Relaxed structures from a DFT study of the aqueous cleavage of the Si-F bond of Si(OH)3-F by H3PO4; 3 further explicit waters

They can include metastable forms and fragments. Learned potentials proposed many of the starting structures.

The reactants' complex (1 F, 12 H, 10 O, 1 P and 1 Si atoms, singlet), relaxed in B3LYP-D4 in a continuum of water:
25
pbc="F F F"
O -1.395 -1.005 -2.182
Si -0.692 -1.984 -1.096
O 0.91 -2.164 -1.251
O -1.115 -1.486 0.403
F -1.312 -3.44 -1.357
O -0.562 1.435 -1.344
P -1.107 1.98 -0.063
O -0.032 2.454 0.949
O -2.084 0.96 0.635
O -1.965 3.296 -0.218
O 1.836 0.823 1.377
O 0.682 -1.528 2.361
O 1.956 0.318 -1.322
H -1.203 -0.045 -2.033
H 1.431 -1.32 -1.314
H -0.461 -1.576 1.152
H -2.713 3.231 -0.838
H 0.742 1.774 1.159
H -1.781 0.003 0.586
H 2.074 0.586 0.45
H 1.468 -0.003 1.768
H 0.308 -1.478 3.256
H 1.278 -2.295 2.375
H 1.138 0.852 -1.466
H 2.6 0.611 -1.984

The products' complex (1 F, 12 H, 10 O, 1 P and 1 Si atoms, singlet), relaxed in B3LYP-D4 in a continuum of water:
25
pbc="F F F"
O 0.128 0.895 -2.072
Si -1.219 0.412 -1.327
O -1.715 -1.064 -1.822
O -2.467 1.438 -1.531
F 1.985 2.039 -0.665
O 0.839 -1.52 0.585
P -0.175 -0.627 1.363
O 0.424 0.263 2.395
O -1.22 -1.601 1.98
O -0.945 0.242 0.292
O 1.242 2.542 1.522
O 2.935 -0.418 -0.326
O -2.572 -2.843 0.176
H 0.841 1.369 -1.563
H -2.026 -1.203 -2.729
H -2.304 2.394 -1.534
H 1.704 -1.069 0.232
H 0.935 1.657 1.929
H -1.765 -2.148 1.302
H 1.612 2.326 0.484
H 1.981 2.874 2.061
H 3.661 -0.42 0.317
H 2.695 0.533 -0.458
H -2.331 -2.33 -0.627
H -2.243 -3.742 0.016

An intermediate (1 F, 12 H, 10 O, 1 P and 1 Si atoms, singlet), relaxed in B3LYP-D4 in a continuum of water:
25
pbc="F F F"
O -1.507 -1.552 -0.505
Si -1.64 0.032 0.026
O -1.579 1.313 -1.062
O -1.729 0.354 1.67
F -3.353 -0.034 -0.098
O 0.77 2.338 -0.725
P 1.335 1.029 -0.035
O 1.877 1.458 1.371
O 0.147 0.069 0.133
O 2.478 0.444 -0.807
O 0.603 -3.086 -1.008
O 2.298 -1.656 -2.134
O -0.045 2.011 2.993
H -2.354 -1.985 -0.683
H -2.435 1.666 -1.345
H -2.636 0.393 2.009
H -0.183 2.189 -0.999
H 1.152 1.742 2.036
H 2.388 -0.768 -1.576
H -0.731 1.441 2.558
H -0.181 -2.508 -0.787
H 1.594 -2.287 -1.64
H 3.162 -2.105 -2.134
H 0.935 -3.418 -0.159
H -0.369 2.92 2.903

An intermediate (1 F, 12 H, 10 O, 1 P and 1 Si atoms, singlet), relaxed in B3LYP-D4 in a continuum of water:
25
pbc="F F F"
O -0.87 -1.318 -0.394
Si -0.863 0.224 0.391
O -1.013 1.597 -0.55
O -0.599 0.344 2.033
F -2.534 0.061 0.582
O 1.427 2.185 -1.298
P 2.044 0.919 -0.565
O 3.001 1.457 0.56
O 0.872 0.217 0.148
O 2.788 0.04 -1.507
O 1.15 -2.193 -1.651
O -2.902 -2.762 -0.934
O 1.624 1.863 2.735
H -1.72 -1.863 -0.58
H -1.907 1.937 -0.703
H -1.399 0.363 2.58
H 0.439 2.215 -1.16
H 2.51 1.69 1.422
H -3.692 -2.246 -1.163
H 0.801 1.347 2.559
H -0.041 -1.684 -0.909
H 0.925 -2.409 -2.57
H -3.172 -3.311 -0.179
H 1.803 -1.451 -1.702
H 1.331 2.779 2.857
